Relaxed structures: P42/mnm MnF2(110) on P42/mnm SnO2(110)

1 cell of MnF2(110) on 1 of SnO2(110), with [001] along [001]; the film is strained by −1.7% and −2.6% in the plane and +2.4% along its normal. The learned potential PET-MAD placed the film on the substrate, for up to three pairs of terminations. DFT then relaxed up to 6 Å on each side of the interface, with the rest of the substrate held and the rest of the film rigid, and the same atoms of each slab alone.

The interface (24 F, 12 Mn, 24 O and 12 Sn atoms), relaxed in r2SCAN+rVV10:
72
Lattice="3.2048 0 0 0 6.7203 0 0 0 53.76" pbc="T T F"
O 3.204 0 6.691
O 1.602 2.111 7.864
O 1.602 4.6 7.862
Sn 1.602 6.716 7.856
Sn 3.204 3.356 8.127
O 0.001 6.716 9.304
O 3.204 3.359 10.12
O 1.603 1.313 11.397
Sn 1.602 3.358 11.44
O 1.602 5.403 11.399
Sn 0 6.718 11.351
O 0 3.36 12.696
O 0 0 13.444
Sn 1.602 0 14.75
O 1.602 2.054 14.75
Sn 0 3.36 14.75
O 1.602 4.666 14.75
O 0 0 16.057
O 0 3.36 16.805
Sn 0 0 18.111
O 1.602 1.306 18.111
Sn 1.602 3.36 18.111
O 1.602 5.414 18.111
O 0 3.36 19.417
O 0 0 20.165
Sn 1.603 0.001 21.444
O 1.603 2.052 21.464
Sn 0 3.361 21.478
O 1.603 4.67 21.464
O 0 0.001 22.75
O 0.001 3.362 23.524
Sn 0 0.002 24.772
O 1.602 1.286 24.863
Sn 1.603 3.362 24.868
O 1.602 5.439 24.864
O 0.001 3.362 26.133
F 0 0.004 26.86
Mn 0 3.365 28.171
Mn 1.602 0.005 28.315
F 1.602 2.013 28.289
F 1.603 4.718 28.288
F 0 0.005 29.65
F 0 3.366 30.292
Mn 0 0.005 31.738
F 1.603 1.328 31.714
Mn 1.603 3.365 31.667
F 1.603 5.402 31.714
F 0 3.365 33.065
F 0 0.005 33.82
Mn 1.603 0.005 35.193
F 1.603 2.048 35.193
Mn 0 3.365 35.193
F 1.603 4.683 35.193
F 0 0.005 36.565
F 0 3.365 37.32
Mn 0 0.005 38.693
F 1.603 1.323 38.693
Mn 1.603 3.365 38.693
F 1.603 5.408 38.693
F 0 3.365 40.066
F 0 0.005 40.821
Mn 1.603 0.005 42.193
F 1.603 2.048 42.193
Mn 0 3.365 42.193
F 1.603 4.683 42.193
F 0 0.005 43.566
F 0 3.365 44.321
Mn 0 0.005 45.693
F 1.603 1.323 45.693
Mn 1.603 3.365 45.693
F 1.603 5.408 45.693
F 0 3.365 47.066

The strained slab of P42/mnm MnF2(110) alone (24 F and 12 Mn atoms), relaxed in r2SCAN+rVV10:
36
Lattice="3.2048 0 0 0 6.7203 0 0 0 33.6" pbc="T T F"
F 3.204 0.004 6.751
Mn 1.602 0.005 7.956
F 1.602 2.102 7.995
F 1.602 4.627 7.994
Mn 0 3.365 8.159
F 3.204 0.007 9.458
F 0 3.366 10.186
Mn 0.002 0.007 11.53
F 1.604 1.339 11.572
Mn 1.603 3.367 11.586
F 1.604 5.396 11.572
F 0 3.366 12.922
F 0 0.005 13.677
Mn 1.603 0.005 15.05
F 1.603 2.048 15.05
Mn 0 3.366 15.05
F 1.603 4.683 15.05
F 0 0.005 16.422
F 0 3.366 17.177
Mn 0 0.005 18.55
F 1.603 1.323 18.55
Mn 1.603 3.366 18.55
F 1.603 5.408 18.55
F 0 3.366 19.923
F 0 0.005 20.678
Mn 1.603 0.005 22.05
F 1.603 2.048 22.05
Mn 0 3.366 22.05
F 1.603 4.683 22.05
F 0 0.005 23.423
F 0 3.366 24.178
Mn 0 0.005 25.55
F 1.603 1.323 25.55
Mn 1.603 3.366 25.55
F 1.603 5.408 25.55
F 0 3.366 26.923
